Relaxed structures: Pnma LaYO3(100) on R-3m KDyS2(10-14)

2 cells of LaYO3(100) on 3 of KDyS2(10-14), with [010] along [20-2-1]; the film is strained by +2.7% and +1.7% in the plane and −1.6% along its normal. The learned potential PET-MAD placed the film on the substrate, for up to three pairs of terminations. DFT then relaxed up to 6 Å on each side of the interface, with the rest of the substrate held and the rest of the film rigid, and the same atoms of each slab alone.

The interface (21 Dy, 21 K, 24 La, 72 O, 42 S and 24 Y atoms), relaxed in r2SCAN+rVV10:
204
Lattice="0 8.6279 0 -12.0551 0 0 0 0 50.4" pbc="T T F"
K -12.05 5.969 6.804
K -8.031 5.969 6.804
K -4.013 5.969 6.804
S -10.043 8.453 6.798
S -6.025 8.453 6.798
S -2.007 8.453 6.798
Dy -8.037 1.564 7.182
Dy -4.018 1.564 7.182
Dy 0 1.564 7.182
S -10.044 3.482 7.15
S -6.026 3.482 7.15
S -2.008 3.482 7.15
S -8.036 1.685 9.828
S -4.018 1.685 9.828
S 0.001 1.685 9.828
Dy -10.046 3.602 9.899
Dy -6.028 3.602 9.899
Dy -2.01 3.602 9.899
K -10.044 7.853 9.9
K -6.026 7.853 9.9
K -2.007 7.853 9.9
S -8.037 5.452 10.078
S -4.019 5.452 10.078
S 0 5.452 10.078
S -10.046 3.582 12.676
S -6.028 3.582 12.676
S -2.009 3.582 12.676
K -8.037 1.142 12.857
K -4.018 1.142 12.857
K 0 1.142 12.857
Dy -8.037 5.456 12.857
Dy -4.018 5.456 12.857
Dy 0 5.456 12.857
S -10.046 7.329 13.038
S -6.028 7.329 13.038
S -2.009 7.329 13.038
S -8.037 5.454 15.61
S -4.018 5.454 15.61
S 0 5.454 15.61
K -10.046 3.013 15.791
K -6.028 3.013 15.791
K -2.009 3.013 15.791
Dy -10.046 7.327 15.791
Dy -6.028 7.327 15.791
Dy -2.009 7.327 15.791
S -8.037 0.573 15.972
S -4.018 0.573 15.972
S 0 0.573 15.972
S -10.046 7.325 18.544
S -6.028 7.325 18.544
S -2.009 7.325 18.544
Dy -8.037 0.571 18.725
Dy -4.018 0.571 18.725
Dy 0 0.571 18.725
K -8.037 4.885 18.725
K -4.018 4.885 18.725
K 0 4.885 18.725
S -10.046 2.444 18.905
S -6.028 2.444 18.905
S -2.009 2.444 18.905
S -8.039 0.573 21.462
S -4.004 0.573 21.499
S -0.02 0.567 21.491
Dy -10.103 2.438 21.629
Dy -5.989 2.422 21.624
K -5.999 6.779 21.618
Dy -2.003 2.492 21.742
S -8.041 4.343 21.661
K -10.078 6.776 21.705
K -2.01 6.747 21.789
S -4.029 4.326 21.883
S -0.001 4.334 21.928
Dy -8.043 4.362 24.222
S -9.925 2.436 24.324
S -6.149 2.455 24.373
K -8.025 0.065 24.534
S -2.025 2.432 24.514
K -11.953 0.022 24.614
K -4.159 0.061 24.641
Dy -4.16 4.278 24.742
S -6.123 6.217 24.719
Dy -11.931 4.178 24.875
S -9.914 6.092 25.025
S -1.972 6.018 25.486
O -4.76 4.07 26.791
O -11.438 3.935 26.962
O -11.189 0.145 27.1
O -5.167 0.26 27.164
O -8.389 2.105 27.553
La -5.914 6.469 27.715
La -12.022 6.557 27.762
La -6.116 2.304 27.871
Y -9.296 4.198 27.867
Y -9.184 0.027 27.987
O -2.338 2.132 28.019
Y -2.949 4.276 28.023
Y -3.17 0.072 28.064
La -0.061 1.96 28.218
O -9.77 6.387 28.344
O -3.748 6.483 28.371
O -7.193 4.671 28.759
O -1.188 8.131 29.035
O -7.348 7.865 29.07
O -1.228 5.062 29.165
O -10.196 3.689 29.728
O -10.168 0.532 29.802
O -4.125 3.807 29.794
O -4.029 0.374 29.97
O -6.79 2.116 30.427
O -0.706 2.142 30.614
La -8.947 6.457 30.634
La -2.987 6.461 30.675
Y -6.041 4.252 30.837
Y -6.058 8.618 30.837
Y -0.014 4.31 30.888
Y -0.018 8.595 30.933
La -9.112 2.142 31.175
La -3.058 2.143 31.152
O -5.369 6.42 31.175
O -11.28 6.462 31.231
O -7.857 4.893 32.048
O -1.829 4.893 32.048
O -7.862 8.001 32.043
O -1.834 8.001 32.043
O -10.867 0.58 32.718
O -4.84 0.58 32.718
O -10.867 3.684 32.718
O -4.839 3.684 32.718
O -8.258 2.131 33.525
O -2.23 2.131 33.525
La -6.111 6.445 33.609
La -0.083 6.445 33.609
Y -9.028 4.287 33.881
Y -3 4.287 33.881
Y -9.029 8.603 33.879
Y -3.002 8.603 33.879
La -11.945 2.132 34.145
La -5.917 2.132 34.145
O -9.801 6.446 34.232
O -3.774 6.446 34.232
O -7.186 4.895 35.036
O -1.158 4.895 35.036
O -7.179 8.002 35.031
O -1.151 8.002 35.031
O -10.202 0.582 35.709
O -4.174 0.582 35.709
O -10.204 3.68 35.707
O -4.176 3.68 35.707
O -6.784 2.133 36.513
O -0.757 2.133 36.513
La -8.932 6.446 36.603
La -2.904 6.446 36.603
Y -12.042 4.289 36.866
Y -6.015 4.289 36.866
Y -12.04 8.602 36.866
Y -6.013 8.602 36.866
La -9.125 2.131 37.134
La -3.098 2.131 37.134
O -11.268 6.446 37.223
O -5.241 6.446 37.223
O -7.857 4.893 38.026
O -1.829 4.893 38.026
O -7.862 8.001 38.022
O -1.834 8.001 38.022
O -10.867 0.58 38.696
O -4.84 0.58 38.696
O -10.867 3.684 38.697
O -4.839 3.684 38.697
O -8.315 2.131 39.645
O -2.287 2.131 39.645
La -6.094 6.444 39.555
La -0.067 6.444 39.555
Y -9.064 4.299 39.885
Y -3.037 4.299 39.885
Y -9.066 8.589 39.883
Y -3.039 8.589 39.883
La -11.903 2.131 40.18
La -5.875 2.131 40.18
O -9.802 6.445 40.28
O -3.774 6.445 40.28
O -7.122 4.835 40.911
O -1.094 4.835 40.911
O -7.123 8.05 40.91
O -1.095 8.05 40.91
O -10.364 0.624 41.657
O -4.336 0.624 41.657
O -10.364 3.638 41.657
O -4.337 3.638 41.657
O -6.687 2.129 42.567
O -0.659 2.129 42.567
La -9.145 6.446 42.735
La -3.117 6.446 42.735
Y -6.223 4.391 42.781
Y -0.196 4.391 42.781
Y -6.225 8.497 42.78
Y -0.197 8.497 42.78
La -8.958 2.132 42.913
La -2.931 2.132 42.913
O -11.403 6.444 43.14
O -5.375 6.444 43.14
O -8.26 4.436 43.597
O -2.232 4.436 43.597
O -8.261 8.449 43.595
O -2.233 8.449 43.595

The strained slab of Pnma LaYO3(100) alone (24 La, 72 O and 24 Y atoms), relaxed in r2SCAN+rVV10:
120
Lattice="0 8.6279 0 -12.0551 0 0 0 0 30.24" pbc="T T F"
O -11.275 0.144 6.909
O -5.246 0.142 6.906
O -11.274 4.124 6.905
O -5.248 4.121 6.907
O -8.408 2.132 7.352
O -2.38 2.133 7.353
La -11.981 6.447 7.595
La -5.954 6.447 7.595
Y -9.243 0.082 7.71
Y -3.215 0.082 7.71
Y -9.242 4.183 7.71
Y -3.216 4.183 7.71
La -6.136 2.132 7.778
La -0.108 2.136 7.778
O -9.701 6.447 7.897
O -3.674 6.446 7.897
O -7.365 4.923 8.839
O -1.336 4.92 8.838
O -7.364 7.971 8.838
O -1.338 7.969 8.839
O -10.151 0.506 9.582
O -4.126 0.51 9.579
O -10.155 3.752 9.578
O -4.125 3.756 9.581
O -6.799 2.133 10.23
O -0.772 2.132 10.23
La -8.912 6.448 10.319
La -2.884 6.446 10.319
Y -6.064 4.275 10.614
Y -0.036 4.275 10.614
Y -6.064 8.619 10.614
Y -0.037 8.618 10.613
O -11.344 6.447 10.824
O -5.316 6.448 10.824
La -9.119 2.131 10.935
La -3.091 2.132 10.935
O -7.866 4.895 11.797
O -1.838 4.895 11.797
O -7.871 8.002 11.793
O -1.843 8.002 11.793
O -10.876 0.582 12.467
O -4.849 0.582 12.467
O -10.876 3.685 12.467
O -4.848 3.685 12.467
O -8.267 2.133 13.274
O -2.239 2.133 13.274
La -6.12 6.447 13.358
La -0.092 6.447 13.358
Y -9.037 4.289 13.63
Y -3.009 4.289 13.63
Y -9.038 8.605 13.629
Y -3.011 8.605 13.629
La -11.954 2.134 13.894
La -5.926 2.134 13.894
O -9.81 6.448 13.982
O -3.783 6.448 13.982
O -7.195 4.897 14.785
O -1.167 4.897 14.785
O -7.188 8.003 14.78
O -1.16 8.003 14.78
O -10.211 0.584 15.458
O -4.183 0.584 15.458
O -10.213 3.682 15.457
O -4.185 3.682 15.457
O -6.793 2.135 16.262
O -0.766 2.135 16.262
La -8.941 6.448 16.352
La -2.913 6.448 16.352
Y -12.051 4.291 16.615
Y -6.024 4.291 16.615
Y -12.049 8.604 16.615
Y -6.022 8.604 16.615
La -9.134 2.133 16.883
La -3.107 2.133 16.883
O -11.277 6.448 16.972
O -5.25 6.448 16.972
O -7.866 4.895 17.775
O -1.838 4.895 17.775
O -7.871 8.002 17.771
O -1.843 8.002 17.771
O -10.876 0.582 18.445
O -4.849 0.582 18.445
O -10.876 3.685 18.446
O -4.848 3.685 18.446
La -6.103 6.446 19.304
La -0.076 6.446 19.304
O -8.324 2.133 19.394
O -2.296 2.133 19.394
Y -9.073 4.301 19.634
Y -3.046 4.301 19.634
Y -9.075 8.591 19.633
Y -3.048 8.591 19.633
La -11.912 2.133 19.929
La -5.884 2.133 19.929
O -9.811 6.447 20.029
O -3.783 6.447 20.029
O -7.131 4.837 20.661
O -1.103 4.837 20.661
O -7.132 8.052 20.659
O -1.104 8.052 20.659
O -10.373 0.626 21.406
O -4.345 0.626 21.406
O -10.373 3.64 21.407
O -4.346 3.64 21.407
O -6.696 2.131 22.316
O -0.669 2.131 22.316
Y -6.232 4.393 22.53
Y -0.205 4.393 22.53
La -9.154 6.447 22.484
La -3.126 6.447 22.484
Y -6.234 8.499 22.529
Y -0.206 8.499 22.529
La -8.967 2.134 22.663
La -2.94 2.134 22.663
O -11.412 6.446 22.89
O -5.384 6.446 22.89
O -8.269 4.438 23.346
O -2.241 4.438 23.346
O -8.27 8.451 23.345
O -2.242 8.451 23.345
